Relaxed structures from a DFT study of B on Si's site next to a vacancy of Si in Si (Fd-3m)

They can include metastable forms, forms that only their symmetry keeps from distorting, and reference structures, such as a clean host or a free molecule. Many lattices were held, and may come from another functional. Learned potentials proposed many of the starting structures, and made any amorphous part.

A supercell with the defect (1 B and 214 Si atoms, charge -1), relaxed in HSE06:
215
Lattice="16.3327 0 0 0 0 16.3327 0 -16.3327 0" pbc="T T T"
Si 0.144 -15.917 0.342
Si 3.304 -13.022 0.636
Si 0.671 -4.718 0.641
Si 3.317 -2.037 0.615
Si 6.108 -15.661 0.671
Si 11.609 -15.653 0.692
Si 8.845 -12.939 0.68
Si 14.254 -12.893 0.695
Si 0.674 -10.212 0.672
Si 6.099 -10.235 0.668
Si 11.553 -10.192 0.681
Si 3.398 -7.482 0.677
Si 8.851 -7.462 0.675
Si 14.291 -7.481 0.681
Si 6.111 -4.747 0.675
Si 11.65 -4.696 0.672
Si 8.861 -2.034 0.678
Si 14.555 -1.83 0.698
Si 15.574 -14.375 1.95
Si 1.822 -0.684 1.856
Si 4.711 -14.315 2.014
Si 10.218 -14.298 2.037
Si 2.02 -11.606 2.015
Si 7.468 -11.583 2.035
Si 4.753 -8.86 2.032
Si 10.19 -8.837 2.043
Si 15.651 -8.845 2.037
Si 2.033 -6.095 2.009
Si 7.474 -6.114 2.036
Si 12.93 -6.12 2.045
Si 4.71 -3.384 2
Si 10.225 -3.398 2.037
Si 7.48 -0.681 2.032
Si 12.964 -0.708 2.042
Si 12.907 -11.54 2.056
Si 15.625 -3.409 2.052
Si 3.284 -15.697 3.287
Si 0.646 -13.002 3.327
Si 8.844 -15.655 3.397
Si 14.252 -15.649 3.42
Si 6.091 -12.952 3.381
Si 11.559 -12.925 3.409
Si 3.386 -10.233 3.381
Si 8.83 -10.213 3.398
Si 14.285 -10.197 3.408
Si 0.68 -7.472 3.383
Si 6.119 -7.492 3.393
Si 11.562 -7.481 3.402
Si 3.395 -4.76 3.391
Si 8.849 -4.758 3.392
Si 14.291 -4.778 3.412
Si 0.67 -2.059 3.389
Si 6.097 -2.043 3.373
Si 11.573 -2.037 3.404
Si 2.017 -14.318 4.72
Si 7.468 -14.298 4.75
Si 15.641 -11.609 4.723
Si 2.034 -8.857 4.741
Si 7.476 -3.395 4.748
Si 4.704 -0.681 4.701
Si 15.644 -0.685 4.75
Si 12.912 -14.284 4.783
Si 4.751 -11.58 4.751
Si 10.195 -11.568 4.767
Si 7.478 -8.848 4.762
Si 12.926 -8.836 4.773
Si 4.759 -6.126 4.751
Si 10.205 -6.117 4.767
Si 15.653 -6.13 4.768
Si 2.043 -3.396 4.759
Si 12.93 -3.405 4.763
Si 10.204 -0.682 4.765
Si 0.671 -15.662 6.115
Si 6.094 -15.665 6.094
Si 11.555 -15.654 6.137
Si 3.385 -12.954 6.095
Si 8.831 -12.937 6.121
Si 14.286 -12.93 6.131
Si 0.673 -10.236 6.097
Si 6.116 -10.216 6.116
Si 11.564 -10.208 6.128
Si 3.398 -7.497 6.109
Si 8.846 -7.487 6.124
Si 14.292 -7.481 6.136
Si 0.682 -4.761 6.12
Si 6.128 -4.767 6.114
Si 11.571 -4.757 6.133
Si 3.405 -2.043 6.119
Si 8.842 -2.042 6.129
Si 14.29 -2.04 6.124
Si 4.752 -14.3 7.471
Si 10.194 -14.292 7.495
Si 15.652 -14.297 7.485
Si 2.034 -11.594 7.473
Si 7.479 -11.571 7.484
Si 12.928 -11.566 7.496
Si 4.76 -8.853 7.479
Si 15.653 -8.86 7.475
Si 10.209 -8.842 7.491
Si 2.045 -6.129 7.474
Si 7.49 -6.122 7.486
Si 12.935 -6.111 7.501
Si 4.777 -3.4 7.48
Si 10.218 -3.392 7.502
Si 15.655 -3.399 7.486
Si 2.042 -0.682 7.48
Si 7.478 -0.679 7.489
Si 12.931 -0.68 7.491
Si 3.399 -15.656 8.848
Si 6.12 -12.941 8.839
Si 3.399 -10.224 8.833
Si 8.847 -10.21 8.847
Si 0.686 -7.488 8.84
Si 6.128 -7.491 8.842
Si 3.416 -4.771 8.832
Si 0.684 -2.041 8.847
Si 8.86 -15.659 8.876
Si 14.293 -15.654 8.851
Si 0.682 -12.952 8.86
Si 11.564 -12.935 8.854
Si 14.293 -10.202 8.852
Si 11.574 -7.479 8.855
Si 8.856 -4.761 8.853
Si 14.298 -4.746 8.867
Si 6.129 -2.045 8.86
Si 11.594 -2.037 8.88
Si 2.037 -14.323 10.237
Si 7.478 -14.297 10.217
Si 12.937 -14.291 10.217
Si 4.762 -11.58 10.204
Si 10.207 -11.568 10.215
Si 15.657 -11.566 10.204
Si 2.046 -8.854 10.197
Si 7.491 -8.846 10.21
Si 12.936 -8.835 10.22
Si 4.776 -6.124 10.206
Si 10.223 -6.112 10.222
Si 15.657 -6.12 10.212
Si 2.054 -3.413 10.193
Si 7.51 -3.393 10.222
Si 4.756 -0.682 10.217
Si 15.661 -0.677 10.213
Si 12.974 -3.374 10.265
Si 10.264 -0.667 10.263
Si 0.68 -15.694 11.615
Si 6.114 -15.658 11.583
Si 3.399 -12.939 11.571
Si 8.855 -12.944 11.575
Si 14.295 -12.921 11.559
Si 0.684 -10.205 11.566
Si 6.132 -10.219 11.565
Si 11.572 -10.203 11.576
Si 3.418 -7.501 11.557
Si 8.857 -7.48 11.573
Si 14.297 -7.467 11.585
Si 0.71 -4.765 11.569
Si 6.143 -4.762 11.57
Si 11.591 -4.747 11.587
Si 3.393 -2.059 11.572
Si 8.88 -2.034 11.595
Si 14.371 -2.023 11.646
Si 11.674 -15.663 11.661
Si 4.714 -14.331 12.946
Si 10.23 -14.3 12.94
Si 15.656 -14.266 12.925
Si 2.053 -11.557 12.927
Si 7.48 -11.588 12.936
Si 12.934 -11.569 12.931
Si 4.782 -8.849 12.929
Si 10.219 -8.833 12.94
Si 15.656 -8.845 12.931
Si 2.056 -6.143 12.917
Si 7.511 -6.11 12.939
Si 4.77 -3.408 12.923
Si 7.492 -0.68 12.94
Si 12.972 -6.072 12.958
Si 10.268 -3.368 12.966
Si 15.812 -3.321 13.019
Si 1.943 -0.828 13.015
Si 13.128 -0.625 13.1
B 1.006 -2.367 13.966
Si 3.32 -15.707 14.296
Si 8.861 -15.657 14.301
Si 6.099 -12.958 14.289
Si 0.69 -12.917 14.271
Si 11.583 -12.936 14.298
Si 3.412 -10.206 14.288
Si 8.845 -10.208 14.292
Si 14.29 -10.204 14.292
Si 0.685 -7.486 14.291
Si 6.131 -7.471 14.287
Si 11.59 -7.455 14.296
Si 3.391 -4.761 14.271
Si 8.878 -4.739 14.3
Si 14.361 -4.692 14.314
Si 6.118 -2.038 14.293
Si 11.664 -2.009 14.337
Si 14.6 -15.6 14.535
Si 1.938 -3.322 15.504
Si 1.852 -14.432 15.649
Si 15.647 -11.574 15.646
Si 2.044 -8.85 15.649
Si 4.755 -6.115 15.649
Si 4.735 -0.683 15.645
Si 7.481 -14.3 15.652
Si 12.971 -14.289 15.653
Si 4.715 -11.62 15.65
Si 10.21 -11.572 15.654
Si 7.478 -8.847 15.654
Si 12.929 -8.839 15.653
Si 10.249 -6.083 15.667
Si 15.659 -6.122 15.655
Si 7.491 -3.392 15.652
Si 13.096 -3.27 15.725
Si 10.241 -0.672 15.663
